Relaxed structures from a DFT study of the etch step (*O)SiF3 + HCl(g) → *OH + SiClF3(g) (HCl breaking the last Si-O back bond; once the site has reacted with 2 HF) on amorphous SiO2 with 4.1 OH per nm²

They can include metastable forms and reference structures, such as a clean host or a free molecule. Learned potentials proposed many of the starting structures, and made any amorphous part.

A slab (ClF3H14O59Si29), relaxed in r2SCAN+rVV10 with the first 34 atoms held:
106
Lattice="12.0481 0 0 -0.1842 12.0409 0 0 0 27.5" pbc="T T F"
H 6.495 8.504 6
H 1.397 2.37 6.221
H 5.891 4.253 6.189
H 11.44 11.547 6.235
O 0.269 11.591 6.618
O 0.771 2.226 6.933
O 8.161 3.645 7.092
H 10.633 4.226 7.212
Si 6.606 3.958 7.436
Si 6.571 8.685 7.449
Si 0.771 0.764 7.654
O 7.192 10.182 7.743
H 2.94 4.14 7.884
Si 9.444 3.98 8.027
O 5.941 2.668 8.148
O 7.549 7.546 8.092
O 5.076 8.57 8.086
O 2.237 0.405 8.21
O 6.488 5.182 8.481
O 9.145 0.083 8.704
O 11.695 0.874 8.784
O 9.067 5.368 8.81
O 3.884 10.753 8.875
O 9.703 2.679 8.951
Si 7.654 6.183 8.968
Si 7.948 10.878 9
Si 3.326 0.06 9.347
Si 10.2 1.178 9.301
Si 4.285 9.267 9.312
O 8.806 9.659 9.647
O 2.968 8.441 9.835
O 6.863 11.426 10.101
O 5.329 9.28 10.562
O 2.308 11.819 10.685
Si 2.96 4.274 9.347
O 2.973 5.871 9.493
Si 5.349 2.518 9.649
O 4.478 1.153 9.659
O 4.331 3.714 9.996
O 1.735 3.575 10.174
O 7.342 6.457 10.529
Si 2.865 7.023 10.59
O 6.584 2.656 10.685
O 10.272 1.053 10.906
Si 9.253 9.514 11.2
O 1.45 6.796 11.351
O 10.793 9.905 11.413
O 4.167 7.037 11.57
O 11.72 3.112 11.732
Si 1.287 3.256 11.71
O 9.008 8.026 11.75
Si 7.14 11.528 11.711
O 9.042 3.156 11.901
Si 4.987 8.41 11.919
Si 10.391 2.234 12.015
Si 7.532 2.532 11.993
Si 7.684 7.119 11.953
O 7.792 0.953 12.148
O 8.351 10.528 12.07
Si 2.045 0.269 12.151
O 2.014 1.895 12.238
O 0.354 11.77 12.313
O 6.433 8.007 12.504
O 1.696 4.526 12.658
Si 11.602 10.431 12.699
O 5.942 11.183 12.744
Si 1.217 6.075 12.789
O 4.004 9.237 12.892
O 8.01 6.034 13.094
O 0.535 9.223 13.123
O 6.759 3.071 13.308
O 2.786 11.601 13.276
O 11.739 6.135 13.358
O 10.502 1.563 13.476
O 2.031 7.056 13.82
H 7.217 3.679 13.917
O 10.615 10.93 13.909
Si 3.438 10.29 13.985
Si 1.286 8.42 14.32
H 6.55 1.459 14.404
Si 6.09 11.239 14.394
Si 10.855 0.401 14.533
Si 8.238 6.236 14.692
O 6.692 0.653 14.923
Si 11.309 6.517 14.899
O 9.733 6.823 14.934
O 2.353 9.481 14.908
O 7.165 10.14 14.948
O 4.641 10.764 14.939
H 8.087 10.421 14.95
O 0.265 0.736 15.154
O 8.084 4.699 15.232
O 0.099 7.888 15.319
H 7.135 8.137 15.275
O 7.162 7.178 15.419
O 9.7 0.491 15.693
H 0.589 0.129 15.83
H 11.314 4.546 16.025
O 11.761 5.395 15.959
H 7.818 4.531 16.139
H 11.711 9.2 16.575
F 10.465 2.789 16.668
Si 9.478 1.566 16.853
F 8.043 2.191 16.876
Cl 11.551 10.242 17.338
F 9.753 0.936 18.255

A slab (ClF3H14O59Si29), relaxed in r2SCAN+rVV10 with the first 34 atoms held:
106
Lattice="12.0481 0 0 -0.1842 12.0409 0 0 0 27.5" pbc="T T F"
H 6.495 8.504 6
H 1.397 2.37 6.221
H 5.891 4.253 6.189
H 11.44 11.547 6.235
O 0.269 11.591 6.618
O 0.771 2.226 6.933
O 8.161 3.645 7.092
H 10.633 4.226 7.212
Si 6.606 3.958 7.436
Si 6.571 8.685 7.449
Si 0.771 0.764 7.654
O 7.192 10.182 7.743
H 2.94 4.14 7.884
Si 9.444 3.98 8.027
O 5.941 2.668 8.148
O 7.549 7.546 8.092
O 5.076 8.57 8.086
O 2.237 0.405 8.21
O 6.488 5.182 8.481
O 9.145 0.083 8.704
O 11.695 0.874 8.784
O 9.067 5.368 8.81
O 3.884 10.753 8.875
O 9.703 2.679 8.951
Si 7.654 6.183 8.968
Si 7.948 10.878 9
Si 3.326 0.06 9.347
Si 10.2 1.178 9.301
Si 4.285 9.267 9.312
O 8.806 9.659 9.647
O 2.968 8.441 9.835
O 6.863 11.426 10.101
O 5.329 9.28 10.562
O 2.308 11.819 10.685
Si 2.959 4.273 9.35
O 2.986 5.87 9.498
Si 5.347 2.513 9.645
O 4.479 1.149 9.657
O 4.328 3.707 10
O 1.731 3.582 10.183
O 7.337 6.47 10.524
Si 2.871 7.025 10.592
O 6.588 2.635 10.671
O 10.29 1.052 10.905
Si 9.24 9.507 11.207
O 1.454 6.796 11.347
O 10.774 9.922 11.422
O 4.165 7.047 11.581
Si 1.296 3.258 11.724
Si 7.133 11.544 11.702
O 11.733 3.095 11.775
O 9.009 8.017 11.759
O 9.055 3.16 11.866
Si 4.996 8.413 11.928
Si 10.39 2.226 12.025
Si 7.551 2.527 11.966
Si 7.682 7.108 11.961
Si 2.047 0.274 12.149
O 7.845 0.95 12.128
O 8.3 10.493 12.09
O 2.035 1.899 12.241
O 0.353 11.787 12.324
O 6.441 8.007 12.512
O 1.717 4.532 12.664
Si 11.607 10.439 12.698
O 5.901 11.287 12.72
Si 1.231 6.082 12.789
O 4.038 9.256 12.912
O 7.995 5.987 13.06
O 0.552 9.236 13.111
O 6.777 3.076 13.275
O 2.782 11.603 13.276
O 11.76 6.123 13.364
O 10.44 1.538 13.483
O 2.044 7.068 13.817
H 7.359 3.564 13.903
O 10.619 10.916 13.909
Si 3.443 10.301 13.994
H 6.459 1.613 14.323
Si 1.282 8.431 14.324
H 8.011 10.338 14.367
Si 6.032 11.388 14.365
Si 10.744 0.379 14.553
Si 8.36 5.958 14.64
O 6.545 0.826 14.894
O 8.531 4.349 14.872
Si 11.317 6.531 14.897
O 9.732 6.784 14.909
O 2.361 9.485 14.912
O 7.189 10.343 14.875
O 4.63 10.83 14.949
O 0.086 0.785 15.279
O 0.104 7.889 15.308
O 7.177 6.56 15.543
O 9.513 0.319 15.613
H 8.612 3.987 15.76
O 11.597 5.333 15.95
H 0.405 0.255 16.013
H 7.388 7.263 16.176
H 0.439 5.162 16.26
H 7.604 9.653 16.365
F 8.494 2.402 16.842
Si 8.919 0.888 16.973
Cl 8.076 8.979 17.4
F 7.684 0.076 17.466
F 10.017 0.841 18.094

A slab (ClF3H14O59Si29), relaxed in r2SCAN+rVV10 with the first 34 atoms held:
106
Lattice="12.0481 0 0 -0.1842 12.0409 0 0 0 27.5" pbc="T T F"
H 6.495 8.504 6
H 1.397 2.37 6.221
H 5.891 4.253 6.189
H 11.44 11.547 6.235
O 0.269 11.591 6.618
O 0.771 2.226 6.933
O 8.161 3.645 7.092
H 10.633 4.226 7.212
Si 6.606 3.958 7.436
Si 6.571 8.685 7.449
Si 0.771 0.764 7.654
O 7.192 10.182 7.743
H 2.94 4.14 7.884
Si 9.444 3.98 8.027
O 5.941 2.668 8.148
O 7.549 7.546 8.092
O 5.076 8.57 8.086
O 2.237 0.405 8.21
O 6.488 5.182 8.481
O 9.145 0.083 8.704
O 11.695 0.874 8.784
O 9.067 5.368 8.81
O 3.884 10.753 8.875
O 9.703 2.679 8.951
Si 7.654 6.183 8.968
Si 7.948 10.878 9
Si 3.326 0.06 9.347
Si 10.2 1.178 9.301
Si 4.285 9.267 9.312
O 8.806 9.659 9.647
O 2.968 8.441 9.835
O 6.863 11.426 10.101
O 5.329 9.28 10.562
O 2.308 11.819 10.685
Si 2.95 4.267 9.35
O 2.97 5.866 9.493
O 4.48 1.151 9.66
Si 5.35 2.518 9.651
O 4.32 3.706 9.998
O 1.72 3.577 10.186
O 7.346 6.47 10.526
Si 2.873 7.021 10.587
O 6.583 2.667 10.688
O 10.268 1.04 10.905
Si 9.27 9.523 11.195
O 1.459 6.794 11.351
O 10.819 9.901 11.379
O 4.174 7.035 11.567
Si 1.282 3.241 11.723
Si 7.145 11.525 11.712
O 11.721 3.064 11.786
O 9.017 8.038 11.752
O 9.046 3.138 11.918
Si 4.992 8.41 11.919
Si 10.378 2.192 12.044
Si 7.527 2.535 12.002
Si 7.691 7.133 11.951
O 8.376 10.547 12.063
Si 2.059 0.269 12.154
O 7.774 0.954 12.152
O 2.038 1.894 12.246
O 0.37 11.772 12.328
O 6.44 8.02 12.502
O 1.687 4.519 12.669
Si 11.637 10.408 12.669
Si 1.218 6.071 12.781
O 5.952 11.172 12.753
O 4.003 9.231 12.893
O 8.013 6.045 13.084
O 0.586 9.199 13.064
O 6.754 3.071 13.316
O 11.739 6.139 13.344
O 2.802 11.602 13.276
O 10.446 1.477 13.487
O 2.032 7.029 13.834
H 7.221 3.658 13.944
O 10.654 10.847 13.891
Si 3.443 10.286 13.986
Si 1.295 8.417 14.298
H 6.548 1.464 14.393
Si 6.09 11.237 14.403
Si 10.738 0.3 14.548
Si 8.236 6.226 14.686
O 6.659 0.667 14.937
Si 11.291 6.529 14.875
O 9.725 6.832 14.945
O 2.352 9.475 14.903
O 4.642 10.756 14.944
O 7.176 10.153 14.953
H 8.077 10.486 15.046
O 8.068 4.683 15.17
O 0.039 0.716 15.335
O 0.09 7.902 15.287
H 7.157 8.133 15.272
O 7.158 7.173 15.405
O 9.456 0.192 15.553
O 11.58 5.336 15.925
H 0.286 0.151 16.077
H 8.216 4.382 16.068
H 0.42 5.003 16.065
H 11.591 9.163 16.547
F 8.322 2.3 16.669
Si 8.881 0.846 16.892
Cl 11.341 10.125 17.387
F 7.592 11.982 17.52
F 10.034 0.995 17.948

A slab (H14O59Si28), relaxed in r2SCAN+rVV10 with the first 34 atoms held:
101
Lattice="12.0481 0 0 -0.1842 12.0409 0 0 0 27.5" pbc="T T F"
H 6.495 8.504 6
H 1.397 2.37 6.221
H 5.891 4.253 6.189
H 11.44 11.547 6.235
O 0.269 11.591 6.618
O 0.771 2.226 6.933
O 8.161 3.645 7.092
H 10.633 4.226 7.212
Si 6.606 3.958 7.436
Si 6.571 8.685 7.449
Si 0.771 0.764 7.654
O 7.192 10.182 7.743
H 2.94 4.14 7.884
Si 9.444 3.98 8.027
O 5.941 2.668 8.148
O 7.549 7.546 8.092
O 5.076 8.57 8.086
O 2.237 0.405 8.21
O 6.488 5.182 8.481
O 9.145 0.083 8.704
O 11.695 0.874 8.784
O 9.067 5.368 8.81
O 3.884 10.753 8.875
O 9.703 2.679 8.951
Si 7.654 6.183 8.968
Si 7.948 10.878 9
Si 3.326 0.06 9.347
Si 10.2 1.178 9.301
Si 4.285 9.267 9.312
O 8.806 9.659 9.647
O 2.968 8.441 9.835
O 6.863 11.426 10.101
O 5.329 9.28 10.562
O 2.308 11.819 10.685
Si 2.941 4.27 9.352
O 2.976 5.867 9.497
Si 5.344 2.52 9.648
O 4.484 1.148 9.66
O 4.309 3.7 9.999
O 1.706 3.588 10.191
O 7.348 6.467 10.528
Si 2.87 7.023 10.591
O 6.578 2.68 10.685
O 10.259 1.04 10.904
Si 9.284 9.524 11.193
O 1.456 6.792 11.35
O 10.835 9.891 11.373
O 4.17 7.043 11.575
Si 1.276 3.247 11.731
Si 7.156 11.523 11.709
O 11.717 3.05 11.81
O 9.016 8.042 11.752
O 9.041 3.14 11.915
Si 7.692 7.135 11.95
Si 4.992 8.415 11.922
Si 7.523 2.542 11.994
Si 2.052 0.276 12.149
Si 10.368 2.183 12.054
O 8.398 10.562 12.056
O 7.754 0.96 12.151
O 2.044 1.902 12.242
O 0.362 11.787 12.316
O 6.442 8.024 12.5
O 1.681 4.524 12.676
Si 11.653 10.408 12.663
Si 1.216 6.081 12.788
O 5.974 11.15 12.758
O 4.018 9.245 12.902
O 0.631 9.219 13.047
O 8.003 6.046 13.09
O 6.751 3.069 13.319
O 11.738 6.145 13.349
O 2.794 11.612 13.275
O 10.393 1.457 13.491
O 2.041 7.042 13.83
H 7.197 3.691 13.921
O 10.671 10.819 13.885
Si 3.44 10.299 13.985
Si 1.297 8.428 14.304
H 6.537 1.456 14.376
Si 6.103 11.222 14.402
Si 10.624 0.257 14.553
Si 8.232 6.276 14.686
O 6.73 0.664 14.909
Si 11.289 6.572 14.875
O 9.719 6.877 14.926
O 2.366 9.483 14.911
O 4.637 10.802 14.939
O 7.177 10.159 14.998
O 8.05 4.746 15.233
H 8.051 10.542 15.196
O 0.093 7.924 15.274
H 7.172 8.199 15.258
H 8.512 0.58 15.355
O 11.944 0.692 15.394
O 7.157 7.237 15.391
O 9.324 0.064 15.503
O 11.547 5.373 15.933
H 0.369 4.978 16.011
H 0.187 0.117 16.104
H 8.101 4.579 16.176

A slab (H14O59Si28), relaxed in r2SCAN+rVV10 with the first 34 atoms held:
101
Lattice="12.0481 0 0 -0.1842 12.0409 0 0 0 27.5" pbc="T T F"
H 6.495 8.504 6
H 1.397 2.37 6.221
H 5.891 4.253 6.189
H 11.44 11.547 6.235
O 0.269 11.591 6.618
O 0.771 2.226 6.933
O 8.161 3.645 7.092
H 10.633 4.226 7.212
Si 6.606 3.958 7.436
Si 6.571 8.685 7.449
Si 0.771 0.764 7.654
O 7.192 10.182 7.743
H 2.94 4.14 7.884
Si 9.444 3.98 8.027
O 5.941 2.668 8.148
O 7.549 7.546 8.092
O 5.076 8.57 8.086
O 2.237 0.405 8.21
O 6.488 5.182 8.481
O 9.145 0.083 8.704
O 11.695 0.874 8.784
O 9.067 5.368 8.81
O 3.884 10.753 8.875
O 9.703 2.679 8.951
Si 7.654 6.183 8.968
Si 7.948 10.878 9
Si 3.326 0.06 9.347
Si 10.2 1.178 9.301
Si 4.285 9.267 9.312
O 8.806 9.659 9.647
O 2.968 8.441 9.835
O 6.863 11.426 10.101
O 5.329 9.28 10.562
O 2.308 11.819 10.685
Si 2.959 4.265 9.349
O 2.976 5.865 9.483
Si 5.35 2.514 9.646
O 4.479 1.151 9.657
O 4.331 3.709 10
O 1.734 3.571 10.183
O 7.325 6.468 10.524
Si 2.866 7.017 10.578
O 6.594 2.645 10.671
O 10.269 1.036 10.903
Si 9.24 9.522 11.21
O 1.449 6.785 11.334
O 10.775 9.914 11.435
O 4.168 7.028 11.56
Si 1.295 3.236 11.721
Si 7.12 11.538 11.716
O 11.734 3.066 11.769
O 8.994 8.026 11.754
O 9.065 3.145 11.879
Si 7.67 7.123 11.949
Si 4.976 8.407 11.913
Si 10.393 2.192 12.039
Si 7.553 2.538 11.97
O 8.299 10.504 12.078
Si 2.046 0.26 12.154
O 7.787 0.957 12.172
O 2.043 1.887 12.247
O 0.358 11.768 12.311
O 6.416 8.001 12.523
O 1.704 4.517 12.662
Si 11.601 10.436 12.72
O 5.881 11.251 12.724
Si 1.223 6.068 12.771
O 3.993 9.22 12.892
O 7.981 6.015 13.073
O 0.537 9.212 13.122
O 6.779 3.153 13.254
O 11.748 6.109 13.348
O 2.78 11.581 13.278
O 10.439 1.511 13.486
O 2.038 7.042 13.806
H 7.321 3.633 13.91
O 10.645 10.915 13.934
Si 3.421 10.268 13.987
H 6.284 1.75 14.235
Si 1.272 8.403 14.324
Si 5.936 11.507 14.362
Si 10.724 0.374 14.61
Si 8.302 6.166 14.654
O 6.083 0.994 14.813
Si 11.304 6.509 14.879
O 9.736 6.849 14.92
O 2.354 9.446 14.918
H 7.403 9.877 14.935
O 4.627 10.738 14.938
O 7.272 10.828 15.01
O 8.213 4.613 15.149
O 0.103 0.816 15.262
H 6.325 7.007 15.29
O 0.12 7.831 15.323
O 7.264 7.171 15.395
H 8.62 11.841 15.583
O 9.588 0.357 15.744
H 8.714 4.302 15.907
H 0.272 4.789 15.948
O 11.491 5.267 15.902
H 0.345 0.399 16.091
